Relaxed crystal structures

RbAgClF2 (I4/mcm), relaxed in r2SCAN+rVV10:
{"group": "I4/mcm", "cell": {"a": 6.366, "c": 9.713}, "sites": [["Rb", "4a", 0, 0, 0.25], ["Ag", "4d", 0, 0.5, 0], ["Cl", "4b", 0, 0.5, 0.25], ["F", "8h", 0.2324, 0.7324, 0]]}

Hg3TaClF5 (Cm), relaxed in r2SCAN+rVV10:
{"group": "Cm", "cell": {"a": 5.882, "b": 8.368, "c": 7.637, "beta": 80.53}, "sites": [["Ta", "2a", 0, 0, 0], ["Cl", "2a", 0.3263, 0, 0.149], ["F", "2a", 0.762, 0, 0.8616], ["F", "4b", 0.852, 0.1525, 0.1639], ["F", "4b", 0.1492, 0.163, 0.8469], ["Hg", "2a", 0.0062, 0, 0.4985], ["Hg", "4b", 0.0152, 0.3327, 0.5228]]}

Hg3BClF3 (Cm), relaxed in r2SCAN+rVV10:
{"group": "Cm", "cell": {"a": 6.135, "b": 8.175, "c": 6.454, "beta": 96.36}, "sites": [["B", "2a", 0, 0, 0], ["Cl", "2a", 0.3156, 0, 0.0602], ["F", "2a", 0.9072, 0, 0.1866], ["F", "4b", 0.9414, 0.1395, 0.8858], ["Hg", "2a", 0.6331, 0, 0.5109], ["Hg", "4b", 0.6848, 0.3308, 0.5324]]}

Hg3PClF5 (Cm), relaxed in r2SCAN+rVV10:
{"group": "Cm", "cell": {"a": 5.884, "b": 8.275, "c": 7.366, "beta": 80.22}, "sites": [["P", "2a", 0, 0, 0], ["Cl", "2a", 0.2992, 0, 0.146], ["F", "2a", 0.7898, 0, 0.8889], ["F", "4b", 0.8813, 0.1366, 0.1392], ["F", "4b", 0.1319, 0.1381, 0.8665], ["Hg", "2a", -0.013, 0, 0.4962], ["Hg", "4b", 0.0012, 0.3321, 0.5249]]}

Ag6ClF2 (P-3m1), relaxed in r2SCAN+rVV10:
{"group": "P-3m1", "cell": {"a": 3.095, "c": 17.317}, "sites": [["Cl", "1a", 0, 0, 0], ["Ag", "2d", "1/3", "2/3", 0.1195], ["Ag", "2d", "1/3", "2/3", 0.7567], ["F", "2c", 0, 0, 0.3413], ["Ag", "2d", "1/3", "2/3", 0.4386]]}

MoOClF (Immm), relaxed in r2SCAN+rVV10:
{"group": "Immm", "cell": {"a": 3.75, "b": 6.063, "c": 11.764}, "sites": [["Mo", "4g", 0, 0.2087, 0], ["O", "4h", 0, 0.2813, 0.5], ["F", "4i", 0, 0, 0.1361], ["Cl", "4j", 0.5, 0, 0.3548]]}

Hg4BClF3 (Pm), relaxed in r2SCAN+rVV10:
{"group": "Pm", "cell": {"a": 5.605, "b": 5.482, "c": 7.387, "beta": 114.21}, "sites": [["B", "1a", 0, 0, 0], ["Cl", "1a", 0.3629, 0, 0.0178], ["F", "1a", 1.0234, 0, 0.1932], ["F", "2c", 0.8835, 0.2087, 0.8994], ["Hg", "1a", 0.7283, 0, 0.4494], ["Hg", "1b", 0.7463, 0.5, 0.4613], ["Hg", "2c", 0.3242, 0.2498, 0.6132]]}

Hg4H2ClF2 (P-1), relaxed in r2SCAN+rVV10:
{"group": "P-1", "cell": {"a": 5.503, "b": 5.906, "c": 5.914, "alpha": 66.39, "beta": 92.22, "gamma": 96.07}, "sites": [["Cl", "1a", 0, 0, 0], ["H", "2i", 0.3266, 0.1474, -0.0224], ["F", "2i", 0.4831, 0.2441, -0.0403], ["Hg", "2i", 0.5987, 0.2821, 0.4176], ["Hg", "2i", 0.9013, 0.7057, 0.5934]]}

Hg5H2ClF2 (C2/m), relaxed in r2SCAN+rVV10:
{"group": "C2/m", "cell": {"a": 5.861, "b": 13.808, "c": 6.279, "beta": 117.07}, "sites": [["Cl", "2a", 0, 0, 0], ["H", "4g", 0, 0.1434, 0], ["F", "4g", 0, 0.2126, 0], ["Hg", "2d", 0, 0.5, 0.5], ["Hg", "4h", 0, 0.1003, 0.5], ["Hg", "4h", 0, 0.3002, 0.5]]}

Hg4BClF3 (P1), relaxed in r2SCAN+rVV10:
{"group": "P1", "cell": {"a": 5.181, "b": 5.502, "c": 7.341, "alpha": 105.11, "beta": 109.43, "gamma": 94.67}, "sites": [["Hg", "1a", 0, 0, 0], ["Hg", "1a", 0.0179, 0.516, 0.0397], ["Hg", "1a", 0.6254, 0.3318, 0.2545], ["Hg", "1a", 0.6372, 0.8367, 0.2659], ["B", "1a", 0.3862, 0.2242, 0.6401], ["Cl", "1a", 0.2933, 0.8801, 0.6438], ["F", "1a", 0.1993, 0.2524, 0.4652], ["F", "1a", 0.375, 0.3927, 0.8124], ["F", "1a", 0.6559, 0.257, 0.6398]]}
